Relaxed point defects in SiC (Pnma)

Each is one defect in a periodic cell, named by the atoms that it adds and removes. Nearby atoms may have rearranged, and its site needn't be the most stable one. Unless it was free, the lattice is the bulk crystal's, which may come from another functional.

One interstitial Si atom (C80Si81, charge +3, atomic moments summing to 0.5 μB), loosely relaxed in r2SCAN:
161
Lattice="0 0 -10.6681 10.2054 0 -5.3341 0 -15.4142 0" pbc="T T T"
C 6.123 -13.109 -13.799
Si 9.325 -13.11 -13.794
C 6.121 -10.054 -13.817
Si 9.331 -10.057 -13.814
C 6.646 -6.917 -13.802
Si 8.553 -6.894 -13.82
C 6.627 -3.871 -13.762
Si 8.539 -3.829 -13.787
C 6.654 -0.823 -13.794
Si 8.556 -0.808 -13.811
Si 6.77 -14.602 -12.87
C 8.672 -14.6 -12.88
Si 6.773 -11.59 -12.908
C 8.685 -11.568 -12.902
Si 6.793 -8.583 -12.938
C 8.694 -8.535 -12.908
Si 5.969 -5.422 -12.916
C 9.181 -5.376 -12.896
Si 5.995 -2.307 -12.894
C 9.201 -2.316 -12.886
C 6.223 -8.57 -11.164
Si 9.379 -8.635 -11.202
Si 3.344 -5.361 -11.17
C 1.02 -14.595 -11.132
Si 4.217 -14.592 -11.147
C 6.119 -14.605 -11.136
Si 9.327 -14.599 -11.146
C 1.037 -11.557 -11.114
Si 4.222 -11.566 -11.127
C 6.135 -11.592 -11.132
Si 9.333 -11.597 -11.129
C 1.015 -8.518 -11.124
Si 4.293 -8.486 -11.123
C 1.493 -5.372 -11.125
C 6.65 -5.445 -11.104
Si 8.613 -5.286 -11.149
C 1.548 -2.315 -11.116
Si 3.442 -2.287 -11.13
C 6.665 -2.305 -11.127
Si 8.566 -2.278 -11.123
Si 7.146 -7.206 -10.387
Si 1.671 -13.101 -10.224
C 3.572 -13.09 -10.224
Si 6.774 -13.121 -10.227
C 8.674 -13.105 -10.224
Si 6.791 -10.109 -10.234
Si 1.686 -10.024 -10.234
C 3.606 -9.999 -10.238
C 8.692 -10.05 -10.223
Si 0.88 -6.892 -10.2
C 3.949 -6.881 -10.21
C 9.026 -6.944 -10.245
C 4.089 -3.868 -10.23
Si 0.88 -3.829 -10.221
C 9.202 -3.827 -10.211
Si 6.013 -3.745 -10.178
Si 0.902 -0.803 -10.197
C 4.106 -0.818 -10.21
Si 6.003 -0.796 -10.193
C 9.211 -0.811 -10.205
Si 5.392 -5.986 -9.691
C 1.02 -13.102 -8.457
Si 4.221 -13.102 -8.458
C 6.123 -13.099 -8.462
Si 9.328 -13.103 -8.457
C 1.023 -10.045 -8.466
Si 4.218 -10.036 -8.463
C 6.126 -10.041 -8.473
Si 9.339 -10.041 -8.45
C 6.66 -6.911 -8.535
C 1.551 -0.817 -8.461
Si 3.449 -0.807 -8.476
C 6.657 -0.806 -8.46
Si 8.561 -0.8 -8.47
C 1.481 -6.904 -8.436
Si 3.338 -6.919 -8.429
Si 8.631 -6.88 -8.371
C 1.528 -3.857 -8.444
Si 3.431 -3.826 -8.437
C 6.675 -3.803 -8.416
Si 8.577 -3.809 -8.43
Si 1.673 -11.58 -7.562
C 3.582 -11.561 -7.568
Si 6.773 -11.581 -7.561
C 8.686 -11.559 -7.566
C 3.546 -8.537 -7.551
Si 0.878 -5.383 -7.558
C 4.089 -5.398 -7.565
Si 0.899 -2.302 -7.555
C 4.102 -2.312 -7.551
Si 1.67 -14.596 -7.533
C 3.572 -14.597 -7.549
Si 6.774 -14.588 -7.531
C 8.675 -14.591 -7.545
Si 1.644 -8.561 -7.544
Si 6.759 -8.57 -7.542
C 8.665 -8.518 -7.543
C 9.203 -5.358 -7.544
Si 6.013 -5.308 -7.503
Si 6.001 -2.269 -7.53
C 9.214 -2.3 -7.542
C 1.02 -14.601 -5.799
Si 4.219 -14.597 -5.811
C 6.12 -14.602 -5.8
Si 9.324 -14.593 -5.809
C 1.034 -11.568 -5.783
Si 4.217 -11.573 -5.789
C 6.128 -11.571 -5.794
Si 9.327 -11.57 -5.789
C 1.021 -8.543 -5.792
Si 4.202 -8.539 -5.814
C 6.105 -8.526 -5.819
Si 9.321 -8.534 -5.792
C 1.507 -5.403 -5.779
Si 3.438 -5.397 -5.765
C 6.657 -5.393 -5.774
Si 8.559 -5.376 -5.76
C 1.549 -2.32 -5.787
Si 3.449 -2.302 -5.783
C 6.65 -2.316 -5.77
Si 8.552 -2.294 -5.777
Si 1.674 -13.109 -4.889
C 3.571 -13.098 -4.89
Si 6.773 -13.108 -4.896
C 8.674 -13.095 -4.892
Si 1.68 -10.056 -4.876
C 3.57 -10.029 -4.887
Si 6.766 -10.046 -4.916
C 8.667 -10.031 -4.9
Si 0.947 -6.935 -4.884
C 4.087 -6.9 -4.883
Si 5.994 -6.905 -4.878
C 9.193 -6.887 -4.883
C 4.08 -3.857 -4.899
Si 0.914 -3.833 -4.882
Si 5.993 -3.842 -4.881
C 9.181 -3.84 -4.886
Si 0.908 -0.808 -4.864
C 4.103 -0.816 -4.877
Si 6.002 -0.806 -4.859
C 9.207 -0.81 -4.874
C 1.022 -13.096 -3.122
Si 4.222 -13.103 -3.124
C 1.03 -10.026 -3.111
Si 4.219 -10.031 -3.119
C 1.503 -6.91 -3.132
Si 3.444 -6.904 -3.149
C 1.537 -3.849 -3.11
Si 3.447 -3.837 -3.122
C 1.555 -0.814 -3.128
Si 3.453 -0.805 -3.144
Si 1.67 -14.594 -2.198
C 3.571 -14.596 -2.214
Si 1.674 -11.574 -2.22
C 3.584 -11.56 -2.232
Si 1.68 -8.541 -2.179
C 3.599 -8.506 -2.193
Si 0.896 -5.373 -2.23
C 4.069 -5.394 -2.226
Si 0.907 -2.296 -2.217
C 4.098 -2.317 -2.221
